Relaxed point defects in In2Li2Mg5O9 (Cm)

Each is one defect in a periodic cell, named by the atoms that it adds and removes. Nearby atoms may have rearranged, and its site needn't be the most stable one. Unless it was free, the lattice is the bulk crystal's, which may come from another functional.

One Li vacancy (In10Li9Mg25O45, charge -1), loosely relaxed in r2SCAN+rVV10:
89
Lattice="-9.5102 0 -0.0051 2.7639 -4.2953 -8.6424 1.9912 -6.443 8.645" pbc="T T T"
In -6.717 -4.291 -8.627
O 0.841 -4.299 -7.676
O -5.882 -4.3 -6.661
Mg -1.032 -4.302 -6.736
Mg -2.906 -6.425 -5.78
Mg 1.846 -4.297 -5.761
O -2.795 -4.297 -5.68
O -4.729 -6.443 -4.839
In -0.03 -6.435 -4.777
In -4.757 -4.298 -4.826
O 0.042 -4.299 -4.824
O -1.961 -6.466 -3.836
Li 2.78 -6.437 -3.84
O -6.715 -4.299 -3.849
Li -1.984 -4.298 -3.837
Li -6.729 -2.155 -3.842
O -1.965 -2.129 -3.834
Mg -3.793 -6.44 -2.895
Mg 0.963 -4.299 -2.887
Mg -3.795 -2.153 -2.884
O -3.901 -8.584 -2.821
O 0.859 -6.451 -2.809
O -3.9 -4.295 -2.818
O 0.86 -2.159 -2.816
Mg 3.726 -8.595 -1.974
Mg -1.036 -6.453 -1.973
Mg -5.787 -4.294 -1.996
Mg -1.027 -2.148 -1.977
O -0.971 -8.599 -1.925
O -5.721 -6.447 -1.927
O -0.97 -4.3 -1.923
O -5.725 -2.146 -1.932
O -2.863 -6.435 -1.061
O 1.896 -4.313 -1.06
Mg -2.819 -8.61 -0.972
O 1.901 -8.588 -1.04
Mg 1.934 -6.459 -0.981
Mg -2.829 -4.288 -0.987
O -2.851 -2.159 -1.048
Mg -7.568 -2.138 -0.973
O -4.672 -8.586 -0.031
In -0.058 -8.634 0.022
O 0.091 -6.455 -0.031
In -4.773 -6.437 0.008
O -4.667 -4.29 -0.033
In -0.015 -4.305 0.009
O 0.083 -2.151 -0.029
In -4.813 -2.115 0.014
Li 2.87 -8.605 1.002
O -1.948 -8.454 0.97
O -6.695 -6.443 0.965
Li -1.878 -6.448 1.003
Li -6.632 -4.295 0.998
O -1.938 -4.3 0.966
O -6.703 -2.29 0.969
Li -1.882 -2.141 0.994
Mg -3.756 -8.614 1.905
O 0.924 -8.595 1.949
Mg 0.977 -6.454 1.916
O -3.836 -6.433 1.948
Mg -3.78 -4.297 1.91
O -3.833 -2.154 1.947
Mg -8.51 -2.133 1.905
O 0.916 -4.315 1.954
O -5.634 -8.58 2.855
Mg -0.914 -8.613 2.861
Mg -5.654 -6.448 2.874
O -0.864 -6.435 2.869
O -5.621 -4.307 2.867
Mg -0.901 -4.296 2.881
O -0.878 -2.165 2.859
O -2.734 -8.594 3.806
O 2.024 -6.446 3.814
O -2.732 -4.291 3.809
In 1.961 -8.603 3.864
In -2.787 -6.446 3.853
In -7.541 -4.291 3.851
O -4.729 -6.448 4.79
Li 0.004 -6.45 4.806
Li -4.749 -4.299 4.806
O 0.025 -4.297 4.806
Mg -6.562 -6.445 5.747
O -1.904 -6.446 5.821
Mg -1.803 -4.304 5.771
Mg -3.804 -6.447 6.679
O 1.023 -6.445 6.731
O -5.647 -6.448 7.532
Mg -0.812 -6.447 7.664
O -2.606 -6.447 8.586

One Li vacancy (In10Li9Mg25O45, charge +1), loosely relaxed in r2SCAN+rVV10:
89
Lattice="-9.5102 0 -0.0051 2.7639 -4.2953 -8.6424 1.9912 -6.443 8.645" pbc="T T T"
O -1.925 -4.311 -8.593
Li -3.982 -4.302 -7.887
O 0.853 -4.288 -7.699
O -5.739 -4.296 -6.681
Mg -0.909 -4.34 -6.706
Mg 1.918 -4.28 -5.754
O -2.585 -4.783 -5.246
O -4.761 -6.47 -4.869
O 0.14 -4.294 -4.884
In -0.007 -6.387 -4.833
In -4.777 -4.324 -4.712
O -2.175 -5.886 -4.242
Li 2.764 -6.446 -3.854
O -1.974 -1.989 -3.857
O -6.732 -4.31 -3.836
Li -6.761 -2.17 -3.829
Mg 0.934 -8.573 -2.88
O -3.857 -8.546 -2.854
Mg -3.875 -6.378 -2.895
Mg 0.917 -4.298 -2.892
Mg -3.765 -2.187 -2.897
O 0.778 -6.439 -2.833
O 0.856 -2.154 -2.803
O -4.005 -4.285 -2.745
Mg 3.716 -8.585 -1.977
Mg -5.836 -4.292 -1.972
Mg -1.049 -2.175 -2.015
O -0.985 -8.543 -1.938
O -5.748 -6.464 -1.92
O -0.934 -4.302 -1.852
O -5.743 -2.134 -1.93
Mg -0.955 -6.379 -1.802
O -2.839 -6.44 -1.121
O -2.844 -2.142 -1.058
Mg -2.822 -8.569 -1.027
O 1.882 -8.591 -1.039
Mg 1.936 -6.454 -0.968
Mg -2.82 -4.291 -1.039
O 1.897 -4.314 -1.031
Mg -7.59 -2.164 -1.003
In 4.738 -10.732 -0.001
O -4.635 -8.582 -0.033
In -0.014 -8.618 0.02
O 0.091 -6.458 0.01
In -4.765 -6.444 -0.001
O -4.68 -4.311 -0.003
In -0.017 -4.265 0.038
In -4.752 -2.164 -0.04
O 0.1 -2.124 -0.012
Li -6.651 -4.367 0.94
O -6.693 -2.128 0.933
O -1.899 -8.64 1.015
Li 2.902 -8.601 1.015
O -6.692 -6.467 0.963
Li -1.871 -6.393 1.039
O -1.939 -4.305 0.969
Li -1.867 -2.162 0.973
Mg -3.741 -8.6 1.924
O -3.807 -6.458 1.947
Mg 1.003 -6.424 1.927
Mg -3.753 -4.314 1.898
O -3.825 -2.192 1.908
Mg -8.538 -2.141 1.913
O 0.876 -8.656 1.99
O 0.939 -4.294 1.951
Mg -5.753 -2.354 2.69
O -0.861 -2.155 2.837
O -5.609 -8.591 2.85
Mg -0.872 -8.376 2.933
Mg -5.663 -6.484 2.861
O -0.889 -6.37 2.851
O -5.622 -4.337 2.869
Mg -0.918 -4.269 2.885
O -2.671 -8.631 3.792
O 2.027 -6.456 3.799
O -2.797 -4.244 3.834
In 1.947 -8.633 3.883
In -2.794 -6.431 3.877
In -7.576 -4.322 3.868
O -4.735 -6.465 4.795
Li -4.764 -4.511 4.787
O -0.003 -4.289 4.81
Li 0.017 -6.425 4.852
Mg -6.577 -6.474 5.751
O -1.934 -6.423 5.846
Mg -3.805 -6.469 6.65
O 1.04 -6.411 6.714
O -5.609 -6.426 7.587
Mg -0.822 -6.444 7.651

One Li vacancy (In10Li9Mg25O45, atomic moments summing to 0.9 μB), loosely relaxed in r2SCAN+rVV10:
89
Lattice="-9.5102 0 -0.0051 2.7639 -4.2953 -8.6424 1.9912 -6.443 8.645" pbc="T T T"
In -6.717 -4.3 -8.626
O 0.848 -4.302 -7.675
Mg -1.001 -4.302 -6.751
O -5.876 -4.302 -6.654
Mg 1.842 -4.302 -5.759
O -2.806 -4.301 -5.706
In -0.021 -6.45 -4.779
O -4.724 -6.44 -4.838
In -4.8 -4.299 -4.806
O 0.021 -4.303 -4.83
O -1.973 -6.448 -3.843
Li 2.773 -6.441 -3.827
O -6.732 -4.298 -3.834
Li -1.972 -4.296 -3.78
Li -6.739 -2.163 -3.836
O -1.974 -2.152 -3.845
Mg -3.806 -6.445 -2.884
Mg 0.957 -4.3 -2.878
Mg -3.803 -2.151 -2.879
O -3.897 -8.585 -2.823
O 0.853 -6.449 -2.807
O -3.899 -4.299 -2.826
O 0.855 -2.163 -2.816
Mg 3.727 -8.599 -1.972
Mg -1.031 -6.451 -1.962
Mg -5.789 -4.296 -1.982
Mg -1.025 -2.147 -1.969
O -0.974 -8.596 -1.92
O -5.724 -6.447 -1.924
O -0.973 -4.301 -1.922
O -5.728 -2.148 -1.921
Mg -2.824 -8.614 -0.983
O 1.906 -8.588 -1.042
Mg 1.929 -6.459 -0.982
O -2.857 -6.443 -1.048
Mg -2.83 -4.289 -0.984
O 1.899 -4.305 -1.041
O -2.847 -2.163 -1.047
Mg -7.577 -2.135 -0.987
O -4.666 -8.592 -0.027
In -0.034 -8.632 0.015
O 0.081 -6.458 -0.025
In -4.773 -6.446 0.008
O -4.674 -4.291 -0.031
In -0.021 -4.304 0.012
O 0.092 -2.158 -0.022
In -4.789 -2.117 0.008
Li 2.878 -8.617 0.988
O -1.94 -8.482 0.993
O -6.694 -6.437 0.967
Li -1.888 -6.422 0.988
Li -6.643 -4.334 0.977
O -1.94 -4.306 0.969
O -6.693 -2.268 0.997
Li -1.881 -2.141 0.988
Mg -3.774 -8.62 1.919
Mg 0.979 -6.455 1.917
O -3.835 -6.441 1.948
Mg -3.775 -4.298 1.914
Mg -8.533 -2.134 1.92
O 0.918 -8.601 1.952
O 0.916 -4.31 1.954
O -3.837 -2.151 1.95
O -5.636 -8.585 2.856
Mg -0.91 -8.583 2.876
Mg -5.661 -6.457 2.875
O -0.869 -6.441 2.865
O -5.627 -4.305 2.859
Mg -0.908 -4.292 2.883
Mg -5.664 -2.16 2.875
O -0.881 -2.163 2.865
O -2.732 -8.6 3.808
O 2.015 -6.447 3.811
O -2.74 -4.297 3.812
In 1.968 -8.597 3.862
In -2.792 -6.445 3.86
In -7.551 -4.297 3.856
O -4.733 -6.443 4.79
Li 0.004 -6.442 4.821
Li -4.742 -4.309 4.831
O 0.02 -4.303 4.804
Mg -6.568 -6.45 5.743
O -1.903 -6.449 5.823
Mg -1.804 -4.304 5.767
Mg -3.799 -6.45 6.687
O 1.027 -6.45 6.725
O -5.643 -6.448 7.536
Mg -0.804 -6.448 7.661
O -2.605 -6.446 8.591

One Li vacancy (In10Li9Mg25O45, charge +2, atomic moments summing to 0.9 μB), loosely relaxed in r2SCAN+rVV10:
89
Lattice="-9.5102 0 -0.0051 2.7639 -4.2953 -8.6424 1.9912 -6.443 8.645" pbc="T T T"
O -1.92 -4.313 -8.596
Li -3.981 -4.298 -7.896
O 0.861 -4.296 -7.697
O -5.734 -4.297 -6.687
Mg -0.894 -4.338 -6.718
Mg 1.931 -4.28 -5.764
O -2.559 -4.752 -5.199
O -4.748 -6.46 -4.87
O 0.146 -4.294 -4.891
In 0.016 -6.404 -4.831
In -4.806 -4.315 -4.711
O -2.171 -5.829 -4.231
O -1.987 -2.031 -3.861
Li 2.768 -6.438 -3.835
O -6.746 -4.311 -3.83
Li -6.76 -2.159 -3.817
Mg 0.923 -8.572 -2.881
O -3.86 -8.545 -2.852
Mg -3.893 -6.376 -2.892
Mg 0.918 -4.3 -2.893
Mg -3.815 -2.189 -2.886
O 0.773 -6.437 -2.83
O 0.846 -2.157 -2.813
O -4.013 -4.281 -2.745
Mg 3.721 -8.583 -1.974
Mg -5.843 -4.293 -1.961
Mg -1.029 -2.172 -1.977
O -0.985 -8.553 -1.94
O -5.754 -6.461 -1.924
O -0.942 -4.297 -1.861
O -5.749 -2.134 -1.928
Mg -0.951 -6.393 -1.792
O -2.84 -6.437 -1.127
O -2.845 -2.148 -1.065
Mg -2.822 -8.569 -1.032
O 1.886 -8.594 -1.042
Mg 1.936 -6.455 -0.964
Mg -2.83 -4.295 -1.04
O 1.888 -4.312 -1.027
Mg -7.591 -2.161 -1.004
In 4.741 -10.731 0
O -4.642 -8.587 -0.046
In -0.01 -8.619 0.015
O 0.087 -6.457 0.013
In -4.768 -6.447 -0.001
O -4.681 -4.311 -0.002
In -0.012 -4.273 0.043
In -4.756 -2.164 -0.031
O 0.093 -2.13 -0.021
Li -6.652 -4.366 0.933
Li -1.871 -2.164 0.95
O -6.693 -2.121 0.943
O -1.897 -8.638 1.011
Li 2.909 -8.593 0.988
O -6.689 -6.466 0.969
Li -1.881 -6.403 1.02
O -1.931 -4.307 0.979
Mg -3.741 -8.602 1.916
O -3.801 -6.456 1.945
Mg 1.01 -6.429 1.923
Mg -3.757 -4.312 1.903
O -3.828 -2.181 1.924
Mg -8.535 -2.138 1.91
O 0.874 -8.663 2
O 0.939 -4.297 1.957
Mg -5.75 -2.351 2.693
O -5.593 -8.593 2.84
O -0.85 -2.156 2.839
Mg -0.897 -8.385 2.889
Mg -5.66 -6.483 2.86
O -0.879 -6.385 2.87
O -5.618 -4.331 2.88
Mg -0.916 -4.269 2.889
O -2.667 -8.629 3.789
O 2.014 -6.463 3.803
O -2.792 -4.256 3.829
In 1.998 -8.629 3.855
In -2.807 -6.435 3.881
In -7.569 -4.318 3.873
O -4.74 -6.472 4.797
Li -4.764 -4.515 4.795
O -0.004 -4.29 4.81
Li 0.019 -6.381 4.859
Mg -6.58 -6.472 5.745
O -1.92 -6.44 5.839
Mg -3.806 -6.467 6.652
O 1.029 -6.43 6.7
O -5.615 -6.429 7.581
Mg -0.826 -6.445 7.653
